Relaxed crystal structures

Y3Pt4Al7 (C2/m), relaxed in r2SCAN:
{"group": "C2/m", "cell": {"a": 15.626, "b": 4.237, "c": 9.452, "beta": 125.49}, "sites": [["Y", "2a", 0, 0, 0], ["Y", "4i", 0.3067, 0, 0.3033], ["Pt", "4i", 0.1169, 0, 0.84], ["Pt", "4i", 0.3391, 0, 0.7188], ["Al", "2c", 0, 0, 0.5], ["Al", "4i", 0.1542, 0, 0.4214], ["Al", "4i", 0.3181, 0, 0.974], ["Al", "4i", 0.4959, 0, 0.7068]]}

PtAl3 (Cmcm), relaxed in r2SCAN:
{"group": "Cmcm", "cell": {"a": 4.264, "b": 15.129, "c": 4.166}, "sites": [["Pt", "4c", 0, 0.349, 0.25], ["Al", "4c", 0, 0.7527, 0.25], ["Al", "4c", 0, 0.9384, 0.25], ["Al", "4c", 0, 0.561, 0.25]]}

AuAl3 (Cmcm), no spin, relaxed in r2SCAN:
{"group": "Cmcm", "cell": {"a": 4.11, "b": 16.246, "c": 4.265}, "sites": [["Au", "4c", 0, 0.3428, 0.25], ["Al", "4c", 0, 0.7482, 0.25], ["Al", "4c", 0, 0.9463, 0.25], ["Al", "4c", 0, 0.5651, 0.25]]}

AuAl2 (Fm-3m), no spin, relaxed in r2SCAN:
{"group": "Fm-3m", "cell": {"a": 6.005}, "sites": [["Au", "4a", 0, 0, 0], ["Al", "8c", 0.25, 0.25, 0.25]]}

Y4Pt9Al24 (C2/m), relaxed in r2SCAN:
{"group": "C2/m", "cell": {"a": 7.495, "b": 12.957, "c": 13.805, "beta": 111.13}, "sites": [["Y", "8j", 0.5392, 0.3346, 0.3081], ["Pt", "4i", 0.7659, 0, 0.1372], ["Pt", "8j", 0.755, 0.3293, 0.1384], ["Pt", "2c", 0, 0, 0.5], ["Pt", "4h", 0, 0.3285, 0.5], ["Al", "4i", 0.3735, 0, 0.0606], ["Al", "8j", 0.3725, 0.333, 0.0586], ["Al", "4i", 0.119, 0, 0.1686], ["Al", "8j", 0.1095, 0.3369, 0.1697], ["Al", "4i", 0.7467, 0, 0.3148], ["Al", "8j", 0.44, 0.1022, 0.3165], ["Al", "4i", 0.3028, 0, 0.4544], ["Al", "8j", 0.2968, 0.3334, 0.4453]]}

Y4Pt9Al27 (C2/m), relaxed in r2SCAN:
{"group": "C2/m", "cell": {"a": 7.49, "b": 12.946, "c": 14.245, "beta": 89.92}, "sites": [["Y", "8j", 0.6672, 0.3347, 0.3274], ["Pt", "4i", 0.0081, 0, 0.1743], ["Pt", "8j", 0.9969, 0.3295, 0.1741], ["Pt", "2c", 0, 0, 0.5], ["Pt", "4h", 0, 0.3283, 0.5], ["Al", "2a", 0, 0, 0], ["Al", "4g", 0, 0.3309, 0], ["Al", "4i", 0.6674, 0, 0.109], ["Al", "8j", 0.6675, 0.3336, 0.1041], ["Al", "4i", 0.3401, 0, 0.204], ["Al", "8j", 0.3305, 0.3361, 0.2048], ["Al", "4i", 0.8699, 0, 0.3338], ["Al", "8j", 0.5619, 0.1025, 0.335], ["Al", "4i", 0.3332, 0, 0.4587], ["Al", "8j", 0.3333, 0.3333, 0.4506]]}

Pt3Al7 (Im-3m), relaxed in r2SCAN:
{"group": "Im-3m", "cell": {"a": 8.728}, "sites": [["Pt", "12e", 0.3406, 0, 0], ["Al", "12d", 0.25, 0, 0.5], ["Al", "16f", 0.1615, 0.1615, 0.1615]]}

Y3Pt8Al19 (P63/mmc), relaxed in r2SCAN:
{"group": "P6_3/mmc", "cell": {"a": 8.505, "c": 16.54}, "sites": [["Y", "6h", 0.1748, 0.3496, 0.25], ["Pt", "4f", "1/3", "2/3", 0.1096], ["Pt", "12k", 0.8356, 0.6712, 0.1075], ["Al", "6h", 0.7689, 0.5378, 0.25], ["Al", "4e", 0, 0, 0.1422], ["Al", "12k", 0.5016, 1.0032, 0.1338], ["Al", "4f", "2/3", "1/3", 0.0448], ["Al", "12k", 0.1657, 0.3314, 0.0468]]}

Y4Pt9Al24 (P-1), relaxed in r2SCAN:
{"group": "P-1", "cell": {"a": 7.496, "b": 7.482, "c": 13.116, "alpha": 95.45, "beta": 95.39, "gamma": 120.05}, "sites": [["Y", "2i", 0.9378, 0.6058, 0.3085], ["Y", "2i", 0.2683, 0.2671, 0.3086], ["Pt", "2i", 0.8873, 0.8793, 0.1383], ["Pt", "2i", 0.2049, 0.5381, 0.1384], ["Pt", "2i", 0.5459, 0.2203, 0.1372], ["Pt", "1b", 0, 0, 0.5], ["Pt", "2i", 0.3285, 0.6568, 0.5001], ["Al", "2i", 0.5207, 0.8529, 0.0601], ["Al", "2i", 0.8535, 0.5199, 0.0584], ["Al", "2i", 0.1857, 0.1865, 0.0584], ["Al", "2i", 0.2305, 0.8899, 0.1686], ["Al", "2i", 0.5562, 0.5631, 0.1703], ["Al", "2i", 0.8823, 0.2166, 0.1701], ["Al", "2i", 0.8079, 0.9387, 0.3156], ["Al", "2i", 0.6033, 0.1443, 0.3165], ["Al", "2i", 0.3986, 0.7346, 0.3168], ["Al", "2i", 0.3182, 0.9852, 0.4551], ["Al", "2i", 0.6483, 0.6484, 0.4452], ["Al", "2i", 0.9817, 0.3153, 0.4454]]}

Y4Pt9Al24 (Amm2), relaxed in r2SCAN:
{"group": "Amm2", "cell": {"a": 25.79, "b": 12.949, "c": 7.492}, "sites": [["Y", "4d", 0, 0.3333, 0.6667], ["Y", "8f", 0.3116, 0.3344, 0.3342], ["Y", "4e", 0.5, 0.3375, -0.0011], ["Pt", "4c", 0.0902, 0, 0.3257], ["Pt", "8f", 0.0896, 0.3293, 0.3379], ["Pt", "4c", 0.2274, 0, 0.6745], ["Pt", "8f", 0.2279, 0.3293, 0.6628], ["Pt", "4c", 0.4093, 0, 0.6673], ["Pt", "8f", 0.4093, 0.328, 0.6675], ["Al", "2a", 0, 0, 0.4628], ["Al", "4d", 0, 0.1014, 0.7679], ["Al", "4c", 0.0725, 0, 0.9946], ["Al", "8f", 0.0728, 0.3369, 0.0034], ["Al", "4c", 0.1282, 0, 0.6678], ["Al", "8f", 0.1286, 0.333, 0.6665], ["Al", "4c", 0.188, 0, 0.3331], ["Al", "8f", 0.1872, 0.3328, 0.3336], ["Al", "4c", 0.2418, 0, 0.0071], ["Al", "8f", 0.2423, 0.337, 0.9963], ["Al", "4c", 0.3158, 0, 0.5376], ["Al", "8f", 0.3166, 0.1027, 0.2287], ["Al", "4c", 0.3837, 0, -0.0012], ["Al", "8f", 0.3796, 0.3329, 0.0012], ["Al", "4c", 0.4274, 0, 0.3319], ["Al", "8f", 0.4347, 0.3339, 0.3358], ["Al", "2b", 0.5, 0, 0.7993], ["Al", "4e", 0.5, 0.1024, 0.1089]]}
